Relaxed structures: amorphous Ge50Si13Te37

A learned potential made each cell by melting and quenching, and DFT then relaxed it at 0 K.

A cell of the glass, with its volume free (Ge50Si13Te37), relaxed in r2SCAN+rVV10:
100
Lattice="14.0554 0 0 0 14.0554 0 0 0 14.0554" pbc="T T T"
Ge 12.915 4.577 0.003
Si 2.964 7.725 0.096
Te 0.058 10.652 0.078
Ge 6.181 10.065 0.513
Te 3.9 11.439 0.681
Ge 5.254 7.781 0.861
Ge 13.339 8.298 0.968
Si 0.858 3.747 1.15
Ge 0.565 1.275 1.4
Te 11.314 1.326 1.567
Ge 10.996 3.92 1.627
Te 8.277 4.39 1.612
Ge 8.838 0.36 1.75
Te 9.662 7.934 1.829
Ge 1.402 7.478 1.914
Ge 11.569 11.454 1.874
Te 3.152 0.828 2.231
Ge 4.815 2.842 2.255
Si 7.33 10.877 2.517
Ge 7.254 2.062 2.734
Ge 1.369 11.757 2.672
Ge 9.345 12.206 2.682
Ge 11.809 9.096 2.771
Ge 1.594 5.208 2.856
Ge 5.251 6.806 3.186
Te 5.794 12.673 3.438
Ge 1.7 9.345 3.519
Ge 3.932 4.783 3.624
Ge 13.836 1.079 3.815
Ge 8.226 8.993 3.798
Te 13.073 12.455 3.955
Ge 10.995 4.506 4.087
Ge 8.52 4.928 4.248
Te 4.196 9.018 4.309
Te 12.292 6.672 4.654
Ge 0.17 4.891 4.833
Ge 7.146 7.013 4.765
Ge 12.664 2.884 5.083
Si 9.168 12.249 5.069
Te 2.756 12.469 5.118
Te 7.374 2.793 5.234
Te 9.89 9.851 5.608
Ge 1.391 0.589 5.719
Te 0.368 9.172 5.79
Ge 6.996 13.019 5.79
Si 3.624 4.33 5.994
Te 10.718 13.865 6.132
Te 3.723 1.824 6.182
Ge 1.574 5.33 6.794
Ge 6.065 7.322 7.07
Te 6.546 10.878 7.349
Ge 4.063 9.047 7.419
Ge 2.321 11.029 7.355
Ge 12.907 2.427 7.532
Ge 1.874 7.669 7.508
Te 5.581 4.761 7.557
Te 14.033 0.101 7.888
Ge 6.742 0.897 7.86
Ge 9.253 0.461 8.227
Te 12.2 7.724 8.209
Ge 0.555 3.932 8.509
Te 9.508 4.64 8.465
Te 3.343 13.202 8.701
Ge 10.787 2.33 8.809
Si 5.83 12.804 8.79
Te 7.756 7.725 9.09
Te 10.206 10.727 9.27
Si 0.369 8.194 9.419
Te 2.549 2.735 9.694
Te 0.344 10.705 9.692
Ge 11.375 5.976 9.926
Ge 3.794 6.233 10.101
Si 9.894 13.05 10.06
Te 4.245 8.977 10.193
Ge 13.537 4.914 10.439
Te 6.529 1.87 10.513
Ge 7.795 4.074 10.583
Ge 6.333 6.13 10.72
Ge 2.763 11.239 10.907
Ge 11.333 2.176 11.213
Te 5.849 12.304 11.298
Si 0.464 6.841 11.398
Ge 11.506 10.195 11.592
Te 11.763 13.694 11.672
Si 1.445 2.335 11.933
Ge 8.352 12.879 11.899
Si 13.295 3.211 12.064
Te 10.659 7.47 12.078
Ge 7.075 9.641 12.167
Ge 2.579 6.138 12.348
Te 9.686 3.846 12.39
Te 1.679 13.936 12.545
Ge 2.415 9.864 13.089
Te 7.14 6.928 13.18
Si 12.934 6.875 13.158
Te 9.368 10.862 13.306
Si 2.33 3.958 13.388
Te 7.742 0.759 13.517
Ge 4.173 0.062 13.72
Te 4.838 3.687 13.834

A cell of the glass, with its volume free (Ge50Si13Te37), relaxed in r2SCAN+rVV10:
100
Lattice="14.1431 0 0 0 14.1431 0 0 0 14.1431" pbc="T T T"
Te 11.309 9.52 0.122
Si 13.268 3.83 0.202
Ge 9.767 13.219 0.516
Ge 12.981 1.441 0.674
Te 11.6 5.823 0.889
Te 3.993 8.202 0.928
Ge 1.294 9.272 0.895
Ge 5.78 12.033 0.962
Ge 2.993 4.274 1.318
Ge 0.793 5.231 1.267
Te 7.32 9.875 1.407
Ge 10.597 1.132 1.628
Ge 4.952 5.763 1.572
Ge 9.684 10.966 1.648
Ge 8.824 2.862 1.809
Ge 3.934 0.674 2.265
Si 10.044 4.762 2.554
Te 2.571 12.654 2.625
Ge 2.423 2.474 2.909
Te 14.007 1.941 3.101
Te 8.448 6.653 3.137
Ge 13.697 5.94 3.341
Te 0.407 8.601 3.382
Ge 12.485 12.445 3.447
Si 7.151 3.089 3.513
Te 7.131 12.96 3.503
Si 6.275 5.32 3.564
Ge 5.787 1.067 3.918
Ge 2.924 7.721 4.086
Te 10.547 10.601 4.128
Te 10.891 0.465 4.183
Te 11.135 4.201 4.813
Te 6.499 8.986 5.04
Ge 2.868 11.5 5.066
Si 2.498 3.225 5.193
Ge 11.251 7.069 5.249
Ge 5.459 11.398 5.177
Te 1.644 5.597 5.264
Ge 8.589 3.546 5.437
Ge 9.135 12.841 5.505
Te 13.794 12.434 5.801
Ge 5.56 5.652 5.933
Si 5.761 1.395 6.351
Ge 4.511 3.457 6.492
Te 2.695 8.862 6.544
Te 0.48 2.541 6.638
Te 8.269 1.372 6.827
Ge 7.783 5.315 6.933
Si 9.641 6.802 7.149
Ge 5.045 7.913 7.09
Ge 2.774 13.056 7.086
Ge 12.068 14.075 7.158
Te 13.078 6.957 7.306
Ge 12.588 10.404 7.499
Te 6.531 11.852 7.573
Ge 4.928 13.869 7.9
Ge 1.469 0.706 8.196
Te 10.558 12.069 8.192
Te 11.481 3.384 8.535
Te 8.944 8.775 8.634
Si 11.24 5.917 8.652
Ge 3.803 3.671 8.81
Te 2.246 5.706 9.202
Te 2.55 11.498 9.208
Ge 7.727 4.845 9.323
Ge 14.067 11.513 9.325
Te 13.465 14.129 9.541
Ge 5.37 8.194 9.713
Si 2.77 1.806 9.852
Ge 11.582 9.149 9.924
Ge 9.398 3.161 10.07
Te 8.687 0.615 10.174
Ge 5.807 3.709 10.2
Ge 4.523 0.237 10.339
Ge 7.547 7.14 10.253
Ge 5.377 10.779 10.388
Si 6.426 1.515 10.917
Ge 3.79 6.743 11.033
Te 11.374 6.728 11.055
Te 7.974 11.451 11.535
Te 14.028 10.135 11.597
Te 13.703 3.916 11.774
Ge 1.627 2.357 11.93
Ge 10.528 10.592 11.853
Ge 4.841 4.789 12.113
Si 3.69 13.636 12.511
Te 10.137 3.497 12.551
Ge 2.66 8.364 12.596
Te 11.431 13.013 12.6
Te 7.723 7.516 12.862
Te 1.213 14.044 12.854
Te 4.1 11.195 12.955
Ge 6.801 1.331 13.247
Ge 3.459 3.153 13.349
Te 0.434 7.112 13.591
Ge 7.535 13.114 13.639
Si 7.957 3.345 13.82
Ge 6.521 5.332 13.764
Si 4.578 1.088 14.034
Ge 13.387 11.437 13.956

A cell of the glass, with its volume free (Ge50Si13Te37), relaxed in r2SCAN+rVV10:
100
Lattice="14.2074 0 0 0 14.2074 0 0 0 14.2074" pbc="T T T"
Te 10.86 2.316 0.087
Te 9.343 6.097 0.453
Ge 3.223 8.299 0.612
Ge 5.114 12.46 0.777
Si 13.873 13.999 1.031
Ge 7.057 7.181 1.341
Te 3.471 2.777 1.429
Si 12.803 3.377 1.355
Te 11.73 12.709 1.385
Ge 7.24 1.603 1.554
Te 8.791 10.571 1.619
Te 1.286 12.12 1.6
Si 12.64 8.503 1.901
Te 4.645 10.137 2.024
Si 9.53 1.793 2.18
Te 0.483 7.108 2.208
Si 5.712 3.18 2.517
Ge 10.947 6.861 2.451
Ge 6.31 13.726 2.545
Te 14.09 1.667 2.696
Ge 6.453 5.42 2.91
Si 10.202 13.91 3.04
Ge 11.902 4.697 3.136
Ge 6.961 8.975 3.107
Si 8.3 12.479 3.226
Te 12.823 10.195 3.742
Ge 9.928 3.432 3.842
Te 4.858 6.836 4.407
Ge 0.801 8.734 4.42
Ge 8.335 5.182 4.459
Te 9.52 7.576 4.495
Ge 5.002 0.136 4.554
Te 1.588 4.197 4.644
Ge 2.518 14.081 4.842
Te 5.513 2.663 4.937
Ge 13.281 4.695 5.174
Te 3.035 11.495 5.393
Ge 10.899 14.146 5.353
Ge 7.973 11.471 5.47
Te 13.468 13.859 5.699
Si 10.279 2.268 5.898
Te 13.309 7.223 5.97
Ge 6.42 9.531 6.345
Ge 0.227 11.257 6.535
Te 6.37 13.349 6.635
Ge 9.982 12.32 6.798
Ge 8.073 5.206 6.897
Ge 11.832 3.711 6.996
Ge 5.773 6.576 7.119
Ge 2.053 4.555 7.159
Si 4.842 11.276 7.216
Te 8.308 2.613 7.508
Te 2.595 0.537 7.629
Ge 0.881 6.645 7.828
Te 2.599 8.568 7.783
Te 4.462 4.327 7.986
Si 10.29 5.42 7.952
Te 11.868 10.931 8.062
Ge 1.134 2.664 8.398
Ge 0.889 12.852 8.422
Ge 12.787 13.719 8.48
Ge 12.917 2.115 8.566
Ge 11.465 7.6 8.561
Te 7.853 9.462 8.563
Te 9.252 13.816 8.881
Ge 4.281 7.368 9.6
Ge 4.226 11.317 9.643
Te 5.657 1.05 9.945
Te 13.572 6.628 9.908
Ge 7.944 11.726 9.861
Ge 9.831 4.972 10.378
Si 2.057 12.108 10.35
Ge 1.983 3.224 10.643
Te 6.947 4.677 10.743
Ge 5.884 12.726 10.797
Te 11.934 2.923 10.869
Te 10.029 7.597 10.912
Si 4.376 9.375 11.096
Ge 7.894 2.149 11.212
Te 2.73 5.717 11.407
Te 0.82 10.262 11.528
Ge 3.565 1.595 11.589
Te 12.655 13.12 11.58
Te 9.713 11.143 11.728
Ge 10.13 13.917 11.785
Te 6.642 8.899 12.138
Ge 2.285 13.75 12.135
Ge 0.045 2.808 12.168
Ge 5.117 5.097 12.596
Ge 0.093 0.441 12.91
Ge 11.574 6.836 13.028
Ge 3.01 10.041 12.979
Ge 6.533 13.13 13.122
Ge 6.793 1.409 13.38
Ge 4.743 2.739 13.376
Ge 5.355 7.327 13.792
Te 12.208 9.334 13.803
Ge 8.866 12.553 13.8
Si 2.996 12.319 13.941
Te 0.116 4.663 13.991

A cell of the glass, with its volume free (Ge50Si13Te37), relaxed in r2SCAN+rVV10:
100
Lattice="14.1564 0 0 0 14.1564 0 0 0 14.1564" pbc="T T T"
Si 11.864 0.16 0.621
Ge 2.728 2.07 0.598
Te 1.379 10.413 0.592
Ge 8.036 13.617 0.596
Ge 3.513 5.738 0.679
Ge 10.367 3.892 0.937
Ge 7.909 4.192 1.029
Te 1.163 6.885 0.989
Te 7.656 11.077 0.987
Si 0 4.667 1.221
Te 4.83 10.975 1.178
Si 4.724 1.179 1.444
Te 11.561 10.47 1.408
Si 0.935 12.663 1.639
Te 9.356 7.817 1.683
Ge 7.194 6.435 1.765
Si 10.802 1.72 1.925
Ge 12.737 12.658 2.189
Ge 1.596 3.303 2.357
Ge 4.574 13.214 2.494
Ge 8.815 0.596 2.653
Te 12.123 5.053 2.744
Ge 7.542 2.686 2.899
Te 3.69 4.78 3.251
Ge 5.15 2.53 3.361
Si 2.406 12.95 3.439
Ge 12.153 2.426 3.779
Si 0.393 2.361 4.172
Te 6.333 7.039 4.151
Ge 8.849 8.007 4.315
Te 2.285 8.804 4.452
Ge 6.027 13.307 4.476
Ge 11.939 13.261 4.519
Te 12.405 8.641 4.71
Te 8.806 10.886 4.716
Ge 8.511 13.565 4.816
Si 1.477 0.394 4.878
Te 8.72 3.989 4.864
Si 2.758 11.225 5.027
Ge 5.334 1.314 5.48
Ge 11.305 11.008 5.454
Te 0.526 4.399 5.719
Ge 10.756 6.688 5.723
Te 5.175 11.155 5.668
Si 13.935 13.354 5.884
Ge 10.949 2.565 5.957
Ge 0.393 9.142 6.226
Ge 7.352 2.341 6.521
Si 12.171 4.665 6.528
Ge 1.074 11.519 6.77
Te 3.073 0.755 6.865
Ge 9.105 0.594 7.168
Te 13.201 0.953 7.565
Te 7.488 8.763 7.697
Te 0.7 7.095 7.844
Ge 9.727 7.473 7.891
Te 4.5 5.741 7.982
Ge 8.668 11.376 8.006
Ge 6.499 4.08 8.058
Te 11.606 10.982 8.144
Te 6.773 13.662 8.213
Ge 1.312 2.294 8.454
Te 8.962 5.009 8.577
Ge 2.568 8.99 9.041
Te 12.276 4.503 9.105
Ge 1.723 12.166 9.089
Te 4.266 11.377 9.406
Ge 11.188 8.659 9.5
Ge 13.045 6.975 9.75
Te 9.847 1.796 9.904
Te 5.423 2.442 9.886
Ge 1.43 0.269 10.211
Ge 5.518 6.48 10.366
Ge 6.828 8.854 10.437
Ge 7.525 0.637 10.576
Te 0.53 10.297 10.581
Te 8.435 11.337 10.756
Te 13.081 0.132 11.047
Te 3.285 7.666 11.312
Ge 9.148 3.967 11.357
Ge 10.236 9.602 11.648
Te 1.098 4.392 11.686
Ge 5.412 4.303 11.813
Te 8.616 7.522 11.883
Ge 4.609 10.113 11.864
Ge 0.142 7.121 11.955
Te 5.059 13.622 12.07
Si 2.511 13.511 12.198
Ge 2.343 11.097 12.406
Ge 11.247 4.33 12.813
Ge 7.33 3.156 13.005
Ge 11.837 11.142 13.013
Te 10.144 13.473 13.106
Ge 3.307 3.889 13.157
Te 11.981 6.822 13.288
Si 13.506 1.016 13.359
Ge 13.472 3.423 13.371
Ge 6.31 1.016 13.827
Ge 1.41 0.176 14.122
Te 5.465 7.322 14.136

A cell of the glass, with its volume free (Ge50Si13Te37), relaxed in r2SCAN+rVV10:
100
Lattice="14.0879 0 0 0 14.0879 0 0 0 14.0879" pbc="T T T"
Ge 11.816 6.459 0.036
Ge 2.204 4.33 0.11
Ge 5.75 13.56 0.541
Te 6.215 10.952 0.699
Si 10.784 11.943 0.69
Ge 13.223 12.044 0.678
Ge 2.117 6.769 0.793
Te 8.183 8.039 1.178
Ge 12.843 1.799 1.496
Ge 6.276 6.113 1.545
Te 2.266 0.389 1.558
Ge 13.5 9.847 1.776
Ge 8.474 2.276 1.978
Si 2.506 2.927 2.088
Te 3.141 11.041 2.089
Ge 10.467 7.126 2.184
Si 13.852 13.813 2.203
Si 0.291 3.128 2.79
Ge 5.445 0.194 2.917
Te 13.371 5.4 2.902
Ge 7.726 4.575 2.964
Si 2.271 7.43 3.138
Ge 11.537 9.182 3.099
Te 9.94 11.334 3.093
Te 10.854 1.753 3.273
Ge 1.341 9.631 3.26
Ge 7.487 9.766 3.261
Ge 4.391 2.369 3.66
Te 4.757 7.526 3.692
Te 7.767 0.165 3.947
Ge 4.211 12.382 4.046
Ge 9.447 5.927 4.095
Ge 6.047 4.008 4.623
Ge 0.102 13.858 4.642
Ge 0.913 6.305 4.786
Ge 0.107 2.215 4.939
Te 8.124 7.869 5.343
Ge 2.465 13.488 5.371
Ge 11.921 2.914 5.46
Ge 12.365 9.146 5.459
Te 6.195 11.631 5.567
Te 0.712 10.196 5.714
Si 3.618 1.466 5.767
Ge 11.172 5.27 5.795
Ge 4.79 5.794 5.796
Ge 13.017 6.902 6.175
Ge 12.274 13.031 6.214
Ge 2.453 5.123 6.295
Te 7.519 2.752 6.445
Ge 1.814 2.786 6.569
Te 10.676 10.473 6.949
Te 11.053 1.234 7.204
Ge 5.62 9.751 7.331
Si 5.346 1.539 7.429
Ge 6.144 7.102 7.506
Ge 2.155 12.808 7.726
Ge 9.378 8.316 8.122
Te 10.158 5.492 8.156
Te 8.45 13.054 8.396
Ge 7.28 4.655 8.542
Si 1.999 5.895 8.519
Ge 13.877 6.848 8.501
Ge 7.786 10.449 8.541
Te 13.714 12.733 8.59
Te 3.318 10.657 8.702
Si 1.157 2.173 8.814
Te 4.711 3.597 8.766
Si 6.057 13.755 8.765
Te 3.052 0.541 9.368
Te 3.9 7.295 9.466
Ge 13.106 1.171 9.618
Te 13.031 4.65 9.75
Te 13.83 9.1 9.732
Ge 11.174 9.355 9.845
Si 1.463 4.151 10.015
Te 8.427 2.586 10.393
Ge 4.828 12.159 10.391
Ge 6.439 0.934 10.849
Te 6.521 9.974 10.897
Te 11.014 11.841 10.913
Te 7.135 6.366 11.614
Ge 4.533 6.013 11.737
Ge 3.089 3.923 11.889
Te 0.333 0.548 12.081
Si 4.514 1.919 12.08
Te 10.43 8.093 12.3
Ge 14.018 11.972 12.274
Ge 7.815 4.026 12.547
Te 2.717 11.691 12.573
Si 7.68 11.271 12.741
Ge 7.441 13.673 12.79
Ge 9.976 10.584 12.953
Ge 12.282 2.1 13.081
Te 13.857 4.312 13.267
Ge 3.655 14.016 13.335
Te 3.968 7.959 13.454
Te 9.9 0.067 13.802
Te 0.052 8.215 13.887
Te 5.838 2.996 14.023
Te 9.883 4.137 14.049

A cell of the glass, with its volume free (Ge50Si13Te37), relaxed in r2SCAN+rVV10:
100
Lattice="14.1841 0 0 0 14.1841 0 0 0 14.1841" pbc="T T T"
Te 11.072 0.655 0.077
Ge 0.138 6.103 0.102
Te 0.303 3.322 0.227
Ge 11.79 6.459 0.179
Ge 3.453 9.694 0.43
Ge 12.323 8.871 0.504
Ge 0.686 9.369 0.63
Te 0.508 13.104 0.621
Te 4.919 5.991 0.92
Si 4.738 14.137 0.88
Te 8.055 4.175 1.024
Te 4.13 2.434 1.097
Te 7.221 0.335 1.412
Te 5.583 10.743 1.781
Si 12.895 0.293 1.853
Ge 10.363 2.509 2.134
Si 0.374 11.135 2.224
Ge 13.054 2.644 2.399
Te 0.957 7.38 2.431
Ge 6.435 2.709 2.668
Te 10.709 9.585 2.723
Ge 4.124 12.76 2.747
Te 11.856 5.699 2.759
Ge 8.09 12.492 3.038
Ge 3.685 7.83 3.058
Ge 12.678 11.096 3.745
Ge 2.118 11.669 3.727
Te 2.11 1.255 3.77
Si 11.995 13.417 3.775
Te 7.184 7.777 3.856
Te 9.758 0.293 4.221
Ge 0.479 3.469 4.186
Si 11.018 7.514 4.313
Ge 5.951 12.842 4.416
Te 9.183 4.016 4.844
Ge 3.136 9.706 4.832
Te 3.549 5.753 4.851
Si 1.352 13.467 5.14
Si 9.015 6.532 5.168
Ge 4.303 2.414 5.644
Ge 7.026 9.553 5.791
Ge 5.062 10.978 5.761
Ge 13.246 13.971 5.752
Te 6.491 0.671 6.129
Ge 13.268 10.385 6.084
Te 9.136 11.082 6.105
Te 13.298 2.446 6.337
Ge 12.263 8.134 6.328
Ge 11.357 4.47 6.398
Te 0.328 6.842 6.37
Ge 1.329 9.281 6.497
Ge 5.014 6.411 6.869
Te 6.144 4.039 7.236
Ge 2.473 13.287 7.235
Si 12.985 12.329 7.525
Ge 8.797 6.817 7.603
Ge 6.717 8.068 7.631
Te 2.735 1.623 7.739
Si 4.438 12.047 7.847
Ge 10.817 8.036 8.345
Ge 9.861 10.232 8.456
Ge 5.918 13.782 8.481
Te 10.067 3.335 8.56
Ge 2.199 9.145 8.886
Te 3.49 6.784 9.048
Te 0.811 12.417 9.058
Ge 2.283 4.299 9.214
Ge 11.28 12.073 9.213
Ge 8.327 5.202 9.378
Ge 4.788 3.833 9.538
Ge 4.083 10.537 9.709
Ge 6.079 9.073 9.766
Te 9.775 14.087 9.79
Ge 7.607 12.674 9.876
Ge 5.28 1.455 10.032
Si 8.083 10.351 9.998
Te 13.32 1.609 10.32
Te 13.415 5.823 10.397
Ge 11.855 3.71 10.529
Ge 11.501 7.543 10.706
Ge 6.431 4.882 11.085
Te 0.849 8.654 11.11
Ge 9.615 6.098 11.331
Te 3.241 0.516 11.361
Ge 5.836 7.288 11.477
Te 12.575 11.656 11.465
Te 7.239 1.507 11.889
Te 2.599 4.243 11.912
Si 9.046 9.9 12.095
Si 6.876 13.169 12.103
Ge 11.42 9.491 12.339
Te 3.096 11.217 12.341
Te 10.254 3.848 12.561
Ge 2.005 6.706 12.616
Ge 13.544 1.111 12.937
Si 4.638 13.208 12.857
Te 8.123 7.632 13.031
Ge 4.163 7.672 13.324
Ge 5.906 3.903 13.503
Te 8.526 11.87 13.574
